Relaxed point defects in CdPt4S5 (I-4m2)

Each is one defect in a periodic cell, named by the atoms that it adds and removes. Nearby atoms may have rearranged, and its site needn't be the most stable one. Unless it was free, the lattice is the bulk crystal's, which may come from another functional.

Pt in place of one Cd atom (Cd8Pt37S45, charge +2), relaxed in r2SCAN+rVV10:
90
Lattice="10.6506 0 0 0 10.6506 0 5.3253 5.3253 15.5015" pbc="T T T"
S 3.544 3.559 0
S 7.103 3.552 -0.001
S 3.541 7.101 0.019
S 7.117 7.099 0.016
S 3.546 10.647 -0.001
Pt 3.533 1.778 1.503
Pt 7.112 1.773 1.503
Pt 10.647 1.777 1.47
Pt 3.526 5.325 1.519
Pt 7.108 5.321 1.517
Pt 10.645 5.326 1.507
Pt 3.532 8.877 1.516
Pt 7.118 8.873 1.517
Pt 10.647 8.878 1.506
S 3.545 3.546 3.016
S 7.094 3.543 3.016
S 10.646 3.519 2.99
S 3.547 7.101 3.015
S 7.107 7.098 3.016
S 10.651 7.102 3.008
S 3.561 10.657 3.01
S 7.106 10.654 3.013
S 10.657 10.686 2.987
Pt 8.885 3.447 4.502
Pt 1.75 3.454 4.504
Pt 5.318 3.526 4.503
Pt 1.77 7.105 4.497
Pt 5.326 7.104 4.496
Pt 8.881 7.098 4.498
Pt 5.334 10.676 4.501
Pt 1.766 10.76 4.497
Pt 8.901 10.755 4.5
S 10.639 3.372 6.009
S 3.536 3.521 6.01
S 7.102 3.519 6.011
S 3.548 7.094 6
S 7.105 7.094 6.004
S 10.65 7.095 6.01
S 3.549 10.661 6.003
S 7.117 10.665 6.008
S 10.664 10.828 6.008
Cd 10.634 5.24 7.719
Cd 3.54 5.318 7.75
Cd 7.089 5.314 7.747
Cd 7.096 8.87 7.749
Cd 10.642 8.954 7.713
Pt 10.646 12.419 7.749
Cd 3.542 8.868 7.751
Cd 3.466 12.412 7.78
Cd 7.182 12.415 7.785
S 5.318 5.326 9.5
S 8.883 5.326 9.494
S 12.394 5.311 9.488
S 5.321 8.881 9.495
S 8.891 8.893 9.49
S 12.397 8.876 9.487
S 5.323 12.427 9.488
S 9.055 12.439 9.49
S 12.248 12.416 9.491
Pt 5.327 7.103 11.006
Pt 8.898 7.11 10.998
Pt 12.4 7.093 10.997
Pt 5.33 10.659 11
Pt 8.986 10.676 10.999
Pt 12.326 10.66 10.994
Pt 5.332 14.197 11.001
Pt 8.985 14.194 10.999
Pt 12.328 14.177 10.997
S 5.326 5.323 12.485
S 8.882 5.336 12.488
S 12.422 5.322 12.484
S 5.324 8.885 12.483
S 8.88 8.882 12.486
S 12.42 8.87 12.482
S 5.328 12.428 12.491
S 8.912 12.435 12.51
S 12.395 12.42 12.508
Pt 7.103 5.307 13.983
Pt 10.652 5.304 13.996
Pt 14.201 5.3 13.982
Pt 7.1 8.892 13.983
Pt 10.65 8.881 13.995
Pt 14.197 8.88 13.982
Pt 7.106 12.42 13.992
Pt 10.654 12.418 14.028
Pt 14.202 12.418 13.991
S 5.324 8.892 15.483
S 5.328 12.428 15.5
S 5.327 15.965 15.481
S 12.434 15.968 15.499

Pt in place of one Cd atom (Cd8Pt37S45, charge +1, atomic moments summing to 0.8 μB), relaxed in r2SCAN+rVV10:
90
Lattice="10.6506 0 0 0 10.6506 0 5.3253 5.3253 15.5015" pbc="T T T"
S 3.563 0.012 -0.002
S 3.528 3.571 -0.001
S 0.003 7.103 -0.001
S 3.542 7.11 0.01
S 7.114 7.09 0.011
Pt 3.543 1.787 1.504
Pt 7.106 1.762 1.504
Pt 10.649 1.777 1.48
Pt 3.518 5.337 1.518
Pt 7.091 5.313 1.509
Pt 10.643 5.327 1.509
Pt 3.559 8.885 1.508
Pt 7.136 8.863 1.518
Pt 10.659 8.878 1.51
S 7.035 3.539 3.005
S 10.599 3.526 2.996
S 3.491 3.554 3.019
S 3.546 7.111 3.014
S 7.106 7.088 3.015
S 10.651 7.101 3.012
S 7.158 10.646 3.017
S 3.612 10.66 3.003
S 10.698 10.68 2.997
Pt 1.689 3.454 4.51
Pt 5.258 3.528 4.5
Pt 8.818 3.476 4.488
Pt 1.77 7.108 4.499
Pt 5.325 7.1 4.494
Pt 8.88 7.096 4.498
Pt 1.828 10.731 4.488
Pt 5.388 10.669 4.499
Pt 8.956 10.754 4.512
S 10.543 3.38 6.01
S 3.48 3.507 6.013
S 7.045 3.53 6.006
S 3.549 7.082 6.005
S 7.102 7.102 6.006
S 10.65 7.097 6.018
S 3.602 10.65 6.003
S 7.166 10.676 6.014
S 10.754 10.828 6.016
Cd 10.626 5.232 7.716
Cd 3.525 5.298 7.748
Cd 7.086 5.32 7.748
Cd 10.655 8.968 7.71
Pt 10.664 12.439 7.749
Cd 3.545 8.86 7.75
Cd 7.109 8.884 7.75
Cd 3.464 12.4 7.784
Cd 7.2 12.43 7.787
S 5.308 5.326 9.494
S 12.385 5.258 9.485
S 8.876 5.379 9.496
S 12.406 8.822 9.493
S 5.328 8.879 9.493
S 8.903 8.944 9.485
S 12.258 12.319 9.487
S 5.329 12.427 9.48
S 9.055 12.532 9.484
Pt 12.402 7.035 11
Pt 5.323 7.102 11.005
Pt 8.892 7.165 11
Pt 12.354 10.595 11.012
Pt 5.323 10.657 11
Pt 8.981 10.734 10.987
Pt 12.331 14.116 10.986
Pt 5.335 14.198 11
Pt 8.956 14.255 11.012
S 5.335 5.323 12.485
S 12.43 5.267 12.48
S 8.884 5.389 12.496
S 12.414 8.812 12.493
S 5.313 8.883 12.484
S 8.87 8.935 12.481
S 5.327 12.428 12.487
S 12.402 12.378 12.502
S 8.906 12.474 12.503
Pt 7.11 5.332 13.991
Pt 10.663 5.313 13.994
Pt 14.212 5.289 13.981
Pt 7.087 8.907 13.981
Pt 10.636 8.875 13.995
Pt 14.189 8.861 13.989
Pt 7.104 12.431 13.989
Pt 10.654 12.42 14.018
Pt 14.204 12.413 13.99
S 12.412 8.862 15.5
S 15.965 8.889 15.488
S 5.334 15.967 15.488
S 12.446 15.955 15.499
